Relaxed structures: R3c BaB2O4(11-20) on Fd-3m Ge(111)

1 cell of BaB2O4(11-20) on 6 of Ge(111), with [1-10-1] along [10-1]; the film is strained by −3.6% and −4.2% in the plane and +3.1% along its normal. The learned potential PET-MAD placed the film on the substrate, for up to three pairs of terminations. DFT then relaxed up to 6 Å on each side of the interface, with the rest of the substrate held and the rest of the film rigid, and the same atoms of each slab alone.

The interface (36 B, 18 Ba, 84 Ge, 6 H and 72 O atoms), relaxed in r2SCAN+rVV10:
216
Lattice="-8.0016 0 0 2.0004 -10.3944 0 0 0 56" pbc="T T F"
H -3.99 -9.239 6.938
H 0.011 -9.239 6.938
H -5.991 -5.774 6.938
H -1.99 -5.774 6.938
H -3.99 -2.309 6.938
H 0.011 -2.309 6.938
Ge -3.992 -9.238 8.479
Ge 0.009 -9.238 8.479
Ge -5.992 -5.773 8.479
Ge -1.992 -5.773 8.479
Ge -3.992 -2.308 8.479
Ge 0.009 -2.308 8.479
Ge -5.993 -8.083 9.259
Ge -1.992 -8.083 9.259
Ge -3.993 -4.618 9.259
Ge 0.008 -4.618 9.259
Ge -5.993 -1.153 9.259
Ge -1.992 -1.153 9.259
Ge -5.994 -8.084 11.704
Ge -1.993 -8.084 11.704
Ge -3.993 -4.619 11.704
Ge 0.008 -4.619 11.704
Ge -5.994 -1.154 11.704
Ge -1.993 -1.154 11.704
Ge -3.994 -6.929 12.526
Ge 0.007 -6.929 12.526
Ge -5.994 -3.464 12.526
Ge -1.994 -3.464 12.526
Ge -7.995 0 12.526
Ge -3.994 0 12.526
Ge -4.001 -6.93 14.975
Ge 0 -6.93 14.975
Ge -6.001 -3.465 14.975
Ge -2 -3.465 14.975
Ge -4.001 0 14.975
Ge 0 0 14.975
Ge -4.001 -9.239 15.791
Ge 0 -9.239 15.791
Ge -6.001 -5.775 15.791
Ge -2 -5.775 15.791
Ge -4.001 -2.31 15.791
Ge 0 -2.31 15.791
Ge -4.001 -9.239 18.241
Ge 0 -9.239 18.241
Ge -6.001 -5.775 18.241
Ge -2 -5.775 18.241
Ge -4.001 -2.31 18.241
Ge 0 -2.31 18.241
Ge -6.001 -8.085 19.058
Ge -2 -8.085 19.058
Ge -4.001 -4.62 19.058
Ge 0 -4.62 19.058
Ge -6.001 -1.155 19.058
Ge -2 -1.155 19.058
Ge -6.001 -8.085 21.508
Ge -2 -8.085 21.508
Ge -4.001 -4.62 21.508
Ge 0 -4.62 21.508
Ge -6.001 -1.155 21.508
Ge -2 -1.155 21.508
Ge -4.001 -6.93 22.325
Ge 0 -6.93 22.325
Ge -6.001 -3.465 22.325
Ge -2 -3.465 22.325
Ge -4.001 0 22.325
Ge 0 0 22.325
Ge -2.022 -10.393 24.755
Ge -3.991 -6.917 24.82
Ge -0.006 -6.911 24.782
Ge -6.01 -3.457 24.752
Ge -1.992 -3.463 24.785
Ge -0.002 -0.007 24.789
Ge -0.031 -9.23 25.532
Ge -4.013 -2.305 25.531
Ge -4 -9.244 25.625
Ge -6.014 -5.746 25.587
Ge 0.009 -2.317 25.617
Ge -1.98 -5.764 25.681
Ge -3.9 -2.378 27.946
Ge 0.052 -9.317 27.986
Ge -5.876 -5.768 28.026
Ge -4.103 -9.241 28.128
Ge -0.07 -2.272 28.078
Ge -2.022 -5.682 28.226
Ge -1.988 -8.106 28.511
Ge -5.92 -1.276 28.781
Ge -6.111 -8.022 28.921
Ge 0.142 -4.583 28.924
Ge -2.094 -1.163 29.016
Ge -4.038 -4.524 29.085
O -6.038 -1.563 30.663
O 0.217 -4.213 30.819
Ba 1.858 -10.262 31.242
O -3.584 -9.165 31.391
Ba -4.454 -6.793 31.42
Ba -2.263 -3.212 31.71
O -2.19 -5.777 31.779
B -5.762 -1.741 31.957
B 0.657 -4.415 32.072
O -1.466 -9.891 32.22
O -0.217 -7.034 32.184
B -2.761 -9.389 32.384
O -6.131 -4.96 32.44
O -4.63 -2.334 32.477
B -1.386 -6.404 32.6
O -6.273 -8.288 32.737
O -6.699 -1.317 32.908
B 0.552 -7.782 33.051
O -0.144 -3.964 33.142
O -1.726 -0.88 33.091
B -2.823 -0.162 33.246
O -3.171 -9.135 33.728
B -5.851 -5.389 33.765
B -4.449 -2.615 33.859
O -1.645 -6.423 33.985
O -4.785 -6.105 34.031
O -3.332 -3.167 34.271
B -6.549 -1.458 34.296
O 0.118 -7.946 34.383
B 0.095 -4.253 34.504
O -3.412 -0.082 34.532
O -6.779 -5.055 34.748
O -5.489 -2.272 34.72
B -2.505 -9.667 34.84
B -0.835 -7.083 34.906
O -7.3 -0.859 35.197
Ba -5.381 -8.564 35.312
O -0.638 -3.845 35.519
Ba -3.157 -5.213 35.873
Ba -1.685 -1.496 35.862
O -2.927 -9.473 36.078
O -0.972 -6.851 36.197
O -4.973 -6.851 37.245
O 1.069 -9.469 37.362
Ba 0.806 -5.246 37.552
Ba -5.724 -1.487 37.567
O -4.655 -3.864 37.787
Ba -1.393 -8.554 38.135
O -3.326 -0.841 38.139
B -4.813 -7.039 38.541
B 1.472 -9.637 38.605
O -2.731 -4.901 38.617
O -1.438 -2.118 38.581
B -3.938 -4.214 38.836
O -5.35 -10.301 38.936
O -7.353 -3.143 39.005
B -2.548 -1.401 39.041
O -3.744 -7.741 39.086
O -0.86 -6.116 39.429
B -0.472 -2.629 39.438
O -5.713 -6.505 39.478
B -1.931 -5.399 39.648
O 0.727 -9.177 39.718
O -4.271 -3.98 40.182
B -6.932 -0.198 40.25
O -2.711 -1.311 40.425
B -3.475 -7.824 40.464
O -5.862 -0.917 40.467
O -0.74 -2.541 40.816
O -2.353 -8.336 40.897
B -5.549 -6.598 40.862
O -2.346 -5.103 40.962
B 1.063 -9.411 41.063
O -5.729 -10.094 41.281
O -4.439 -7.314 41.323
B -3.526 -4.44 41.294
B -1.811 -1.842 41.363
O -6.327 -6.039 41.764
Ba -6.39 -3.358 41.766
O 0.346 -9.065 42.113
Ba -0.722 -6.687 42.335
Ba -4.195 -0.049 42.346
O -3.927 -4.275 42.538
O -1.972 -1.654 42.658
O -5.973 -1.653 43.706
O 0.069 -4.272 43.823
O -3.752 -8.994 44.013
Ba -4.735 -6.585 44.018
Ba -0.202 -0.008 43.98
O -2.307 -6.007 44.575
Ba -2.437 -3.319 44.636
O -1.9 -10.076 44.971
O -0.459 -7.382 45.036
B -5.807 -1.736 45.022
B -3.019 -9.226 45.081
B 0.508 -4.32 45.07
O -6.285 -8.274 45.46
B -1.484 -6.519 45.469
O -6.39 -5.084 45.471
O -4.844 -2.529 45.653
B 0.595 -7.731 45.88
O -6.617 -0.995 45.897
O -2.003 -0.771 45.876
B -1.035 -10.354 46.019
O -0.15 -3.643 46.115
O -3.232 -8.664 46.334
O -1.501 -6.194 46.82
B -5.878 -5.108 46.796
B -4.546 -2.409 47.035
O -4.786 -5.805 47.066
O 0.43 -7.477 47.241
O -1.329 -9.768 47.261
B -6.49 -0.976 47.301
B -2.427 -8.913 47.489
B 0.16 -3.831 47.497
O -3.439 -2.963 47.497
B -0.574 -6.687 47.808
O -6.6 -4.414 47.753
O -5.382 -1.631 47.819
O -7.375 -0.338 48.047
Ba -5.248 -8.176 48.101
O -0.695 -3.448 48.424
Ba -1.724 -1.204 48.452
O -2.774 -8.391 48.63
Ba -2.826 -5.113 48.765
O -0.664 -6.362 49.052

The strained slab of R3c BaB2O4(11-20) alone (36 B, 18 Ba and 72 O atoms), relaxed in r2SCAN+rVV10:
126
Lattice="-8.0016 0 0 2.0004 -10.3944 0 0 0 32" pbc="T T F"
O -5.67 -1.164 6.879
Ba -5.838 -10.306 7.18
O 0.219 -3.176 7.315
O -3.714 -8.63 7.535
Ba -4.75 -6.39 7.491
O -2.4 -5.538 7.906
Ba -2.261 -2.984 7.881
O -0.39 -6.808 8.135
B -5.58 -1.472 8.129
O -1.619 -9.608 8.195
O 1.544 -8.152 8.449
B -2.853 -9.012 8.46
B 0.564 -3.701 8.458
B -1.506 -6.168 8.655
O -6.335 -4.551 8.689
O -4.578 -2.254 8.707
B 0.437 -7.598 8.918
O -1.796 -0.598 8.886
O -6.507 -0.975 9.115
B -0.895 -10.298 9.153
O -0.243 -3.453 9.61
O -3.158 -8.818 9.84
B -6.05 -5.148 9.928
O -1.63 -6.178 10.058
O -5.018 -5.965 10.067
B -4.428 -2.519 10.067
O 0.132 -7.729 10.296
O -1.411 -10.284 10.474
O -3.306 -3.064 10.49
B -6.506 -1.308 10.465
B -2.505 -9.506 10.88
B -0.824 -6.927 10.931
B -0.031 -4.017 10.864
O -5.492 -2.183 10.904
O -6.922 -4.879 10.971
Ba -5.457 -8.505 11.317
O -7.336 -0.793 11.351
O -0.762 -3.776 11.932
Ba -1.755 -1.372 11.944
Ba -3.218 -5.196 11.973
O -2.944 -9.463 12.128
O -0.988 -6.842 12.247
O -4.989 -6.841 13.295
O 1.053 -9.46 13.412
Ba 0.789 -5.237 13.602
Ba -5.74 -1.477 13.617
O -4.672 -3.854 13.838
Ba -1.409 -8.544 14.185
O -3.342 -0.832 14.189
B -4.83 -7.03 14.591
O -1.454 -2.108 14.631
B 1.456 -9.628 14.655
O -2.747 -4.892 14.668
B -3.955 -4.204 14.887
O -5.367 -10.292 14.986
O -3.76 -7.732 15.137
O -7.37 -3.134 15.056
B -2.565 -1.392 15.091
O -5.729 -6.496 15.529
O -0.876 -6.107 15.48
B -0.489 -2.62 15.488
B -1.947 -5.39 15.698
O 0.711 -9.167 15.769
O -4.288 -3.97 16.232
B -6.948 -0.189 16.301
B -3.491 -7.815 16.515
O -2.727 -1.302 16.475
O -5.878 -0.908 16.517
O -2.37 -8.327 16.948
B -5.566 -6.589 16.913
O -0.756 -2.531 16.866
O -2.362 -5.094 17.012
B 1.046 -9.402 17.113
O -5.745 -10.085 17.332
B -3.542 -4.431 17.345
O -4.455 -7.304 17.374
B -1.827 -1.833 17.413
O -6.343 -6.029 17.814
Ba -6.406 -3.349 17.816
O 0.329 -9.056 18.163
Ba -0.739 -6.678 18.385
Ba -4.212 -0.04 18.396
O -3.944 -4.266 18.589
O -1.988 -1.645 18.709
O -5.99 -1.644 19.756
O 0.053 -4.263 19.873
Ba 1.782 -10.393 20.03
O -3.769 -8.985 20.063
Ba -4.752 -6.576 20.068
O -2.323 -5.998 20.626
Ba -2.453 -3.31 20.686
O -1.916 -10.067 21.021
B -3.035 -9.217 21.131
O -0.475 -7.373 21.086
B 0.491 -4.311 21.12
B -5.824 -1.726 21.072
O -6.301 -8.264 21.51
B -1.5 -6.51 21.52
O -6.406 -5.075 21.521
O -4.861 -2.52 21.703
B 0.579 -7.722 21.93
O -6.634 -0.986 21.947
O -2.019 -0.762 21.926
B -1.051 -10.345 22.069
O -0.166 -3.634 22.165
O -3.248 -8.654 22.384
B -5.894 -5.099 22.846
O -1.517 -6.185 22.871
O -4.802 -5.796 23.116
B -4.563 -2.4 23.085
O -1.345 -9.759 23.312
O 0.414 -7.467 23.291
B -6.507 -0.967 23.352
B -2.443 -8.904 23.54
B 0.143 -3.821 23.547
O -3.456 -2.954 23.548
O -6.617 -4.405 23.803
B -0.59 -6.678 23.858
O -5.398 -1.622 23.87
O -7.391 -0.328 24.098
Ba -5.265 -8.167 24.151
O -0.711 -3.439 24.474
Ba -1.741 -1.195 24.502
O -2.79 -8.382 24.68
Ba -2.842 -5.104 24.815
O -0.68 -6.353 25.102
